Relaxed crystal structures

Ca4Nb4O11N (Pm), no spin, relaxed in r2SCAN:
{"group": "Pm", "cell": {"a": 5.5, "b": 7.926, "c": 5.612, "beta": 90.01}, "sites": [["Ca", "1a", 0, 0, 0], ["Ca", "1a", 0.4981, 0, 0.5095], ["Ca", "1b", 0.5025, 0.5, 0.4193], ["Ca", "1b", 0.9878, 0.5, 0.9091], ["Nb", "2c", 0.0011, 0.2488, 0.4547], ["Nb", "2c", 0.497, 0.2574, 0.9569], ["O", "1a", 0.5856, 0, 0.9268], ["O", "1a", 0.9219, 0, 0.4301], ["O", "1b", 0.0749, 0.5, 0.4784], ["O", "2c", 0.1978, 0.2071, 0.7535], ["O", "2c", 0.3044, 0.2076, 0.2581], ["O", "2c", 0.7005, 0.2875, 0.6539], ["O", "2c", 0.8065, 0.2872, 0.1563], ["N", "1b", 0.4301, 0.5, 0.9732]]}

Ca8Nb8O24N (Pm), no spin, relaxed in r2SCAN:
{"group": "Pm", "cell": {"a": 7.914, "b": 7.904, "c": 7.856, "beta": 90.43}, "sites": [["Ca", "1a", 0.271, 0, 0.2246], ["Ca", "1a", 0.7757, 0, 0.6874], ["Ca", "1a", 0.3003, 0, 0.6996], ["Ca", "1a", 0.7378, 0, 0.2235], ["Ca", "1b", 0.7541, 0.5, 0.2372], ["Ca", "1b", 0.2522, 0.5, 0.7421], ["Ca", "1b", 0.7764, 0.5, 0.7767], ["Ca", "1b", 0.2351, 0.5, 0.1919], ["Nb", "2c", 0.0098, 0.22, -0.0256], ["Nb", "2c", 0.5177, 0.2637, 0.481], ["Nb", "2c", 0.5112, 0.2524, -0.0218], ["Nb", "2c", 0.0187, 0.2492, 0.4748], ["O", "1a", 0.5012, 0, 0.0304], ["O", "1a", 0.0515, 0, 0.5093], ["O", "1a", 0.8641, 0, 0.966], ["O", "1a", 0.4787, 0, 0.4377], ["O", "1a", 0.1487, 0, 0.945], ["O", "1b", 0.0119, 0.5, -0.0068], ["N", "1b", 0.565, 0.5, 0.5231], ["O", "1b", 0.5165, 0.5, 0.9203], ["O", "1b", 0.992, 0.5, 0.439], ["O", "2c", 0.4735, 0.2991, 0.2292], ["O", "2c", 0.9651, 0.2636, 0.7257], ["O", "2c", 0.5506, 0.196, 0.7318], ["O", "2c", 0.0599, 0.2163, 0.2251], ["O", "2c", 0.2646, 0.2855, 0.9431], ["O", "2c", 0.7669, 0.2119, 0.432], ["O", "2c", 0.7572, 0.2853, 0.0278], ["O", "2c", 0.2661, 0.2802, 0.5266]]}

Ca8NiCoNb8O24 (P-1), no spin, relaxed in r2SCAN:
{"group": "P-1", "cell": {"a": 7.639, "b": 8.057, "c": 8.161, "alpha": 89.94, "beta": 90.6, "gamma": 89.92}, "sites": [["Co", "1a", 0, 0, 0], ["Ni", "1h", 0.5, 0.5, 0.5], ["Ca", "2i", 0.0345, 0.306, 0.9923], ["Ca", "2i", 0.5358, 0.189, 0.4883], ["Ca", "2i", 0.0231, 0.2816, 0.4803], ["Ca", "2i", 0.5172, 0.215, 0.9821], ["Nb", "2i", 0.2258, 0.0059, 0.2482], ["Nb", "2i", 0.2226, 0.0097, 0.7517], ["Nb", "2i", 0.2723, 0.5068, 0.2486], ["Nb", "2i", 0.2729, 0.5097, 0.7513], ["O", "2i", 0.2746, 0.2584, 0.7925], ["O", "2i", 0.777, 0.2423, 0.2931], ["O", "2i", 0.7085, 0.2455, 0.7375], ["O", "2i", 0.2125, 0.2555, 0.2374], ["O", "2i", 0.2088, 0.5395, 1], ["O", "2i", 0.7357, 0.5205, 0.4998], ["O", "2i", 1, 0.4731, 0.7223], ["O", "2i", 0.4959, 0.4425, 0.1457], ["O", "2i", 0.24, 0.9789, 0.9996], ["O", "2i", 0.7103, 0.9584, 0.5001], ["O", "2i", 0.994, 0.0601, 0.6448], ["O", "2i", 0.5014, 0.0278, 0.2231]]}
